Relaxed crystal structures

Y4CuGa12 (Im-3m), relaxed in r2SCAN:
{"group": "Im-3m", "cell": {"a": 8.575}, "sites": [["Y", "8c", 0.25, 0.25, 0.25], ["Cu", "2a", 0, 0, 0], ["Ga", "12d", 0.25, 0, 0.5], ["Ga", "12e", 0.2959, 0, 0]]}

PtCu3Ga4Al4 (P-43m), relaxed in r2SCAN:
{"group": "P-43m", "cell": {"a": 5.772}, "sites": [["Pt", "1a", 0, 0, 0], ["Cu", "3c", 0, 0.5, 0.5], ["Al", "4e", 0.2511, 0.2511, 0.2511], ["Ga", "4e", 0.7421, 0.7421, 0.7421]]}

CuAu3Ga4Al4 (P-43m), relaxed in r2SCAN:
{"group": "P-43m", "cell": {"a": 5.951}, "sites": [["Cu", "1a", 0, 0, 0], ["Au", "3c", 0, 0.5, 0.5], ["Al", "4e", 0.2429, 0.2429, 0.2429], ["Ga", "4e", 0.7626, 0.7626, 0.7626]]}

NiCu3Ga4Al4 (P-43m), relaxed in r2SCAN:
{"group": "P-43m", "cell": {"a": 5.691}, "sites": [["Ni", "1a", 0, 0, 0], ["Cu", "3c", 0, 0.5, 0.5], ["Al", "4e", 0.245, 0.245, 0.245], ["Ga", "4e", 0.7537, 0.7537, 0.7537]]}

NiCu3Ga4Al4 (P-43m), relaxed in PBEsol:
{"group": "P-43m", "cell": {"a": 5.688}, "sites": [["Ni", "1a", 0, 0, 0], ["Cu", "3c", 0, 0.5, 0.5], ["Al", "4e", 0.245, 0.245, 0.245], ["Ga", "4e", 0.7532, 0.7532, 0.7532]]}

Cu4ZnGa4Al3 (P-43m), relaxed in r2SCAN:
{"group": "P-43m", "cell": {"a": 5.713}, "sites": [["Zn", "1a", 0, 0, 0], ["Al", "3c", 0, 0.5, 0.5], ["Cu", "4e", 0.251, 0.251, 0.251], ["Ga", "1b", 0.5, 0.5, 0.5], ["Ga", "3d", 0.5, 0, 0]]}

NiCuGa4 (P4/mmm), relaxed in r2SCAN:
{"group": "P4/mmm", "cell": {"a": 4.008, "c": 5.721}, "sites": [["Ni", "1a", 0, 0, 0], ["Cu", "1d", 0.5, 0.5, 0.5], ["Ga", "4i", 0, 0.5, 0.2424]]}

NiCu3Ga4Al4 (I-42m), relaxed in r2SCAN:
{"group": "I-42m", "cell": {"a": 5.695, "c": 11.391}, "sites": [["Ni", "2a", 0, 0, 0], ["Cu", "2b", 0, 0, 0.5], ["Cu", "4d", 0, 0.5, 0.25], ["Al", "8i", 0.245, 0.245, 0.1225], ["Ga", "8i", 0.2469, 0.2469, 0.8768]]}

CoCu7Ga8Al8 (F-43m), relaxed in r2SCAN:
{"group": "F-43m", "cell": {"a": 11.416}, "sites": [["Co", "4a", 0, 0, 0], ["Cu", "4b", 0.5, 0.5, 0.5], ["Cu", "24g", 0.0002, 0.25, 0.25], ["Al", "16e", 0.1211, 0.1211, 0.1211], ["Al", "16e", 0.6258, 0.6258, 0.6258], ["Ga", "16e", 0.8784, 0.8784, 0.8784], ["Ga", "16e", 0.3743, 0.3743, 0.3743]]}

NiCu3Ga4Al4 (R3m), relaxed in r2SCAN:
{"group": "R3m", "cell": {"a": 4.024, "c": 39.132}, "sites": [["Al", "3a", 0, 0, 0], ["Cu", "3a", 0, 0, 0.6934], ["Al", "3a", 0, 0, 0.3831], ["Ni", "3a", 0, 0, 0.0627], ["Al", "3a", 0, 0, 0.7563], ["Ga", "3a", 0, 0, 0.1275], ["Cu", "3a", 0, 0, 0.8178], ["Al", "3a", 0, 0, 0.5056], ["Ga", "3a", 0, 0, 0.88], ["Cu", "3a", 0, 0, 0.5699], ["Ga", "3a", 0, 0, 0.2598], ["Ga", "3a", 0, 0, 0.6314]]}

NiCu3Ga4Al4 (R-3m), relaxed in r2SCAN:
{"group": "R-3m", "cell": {"a": 4.021, "c": 39.635}, "sites": [["Ni", "3a", 0, 0, 0], ["Cu", "3b", 0, 0, 0.5], ["Cu", "6c", 0, 0, 0.7498], ["Al", "6c", 0, 0, 0.6864], ["Al", "6c", 0, 0, 0.4367], ["Ga", "6c", 0, 0, 0.0604], ["Ga", "6c", 0, 0, 0.812]]}
